Relaxed crystal structures

LuWO4 (P-1), relaxed in HSE06:
{"group": "P-1", "cell": {"a": 5.035, "b": 5.71, "c": 5.211, "alpha": 92.72, "beta": 95.68, "gamma": 89.54}, "sites": [["Lu", "2i", 0.488, 0.675, 0.271], ["W", "2i", 0.0133, 0.136, 0.2157], ["O", "2i", 0.2363, 0.1315, 0.9356], ["O", "2i", 0.8033, 0.0953, 0.5698], ["O", "2i", 0.2624, 0.3714, 0.3798], ["O", "2i", 0.7544, 0.3482, 0.1181]]}
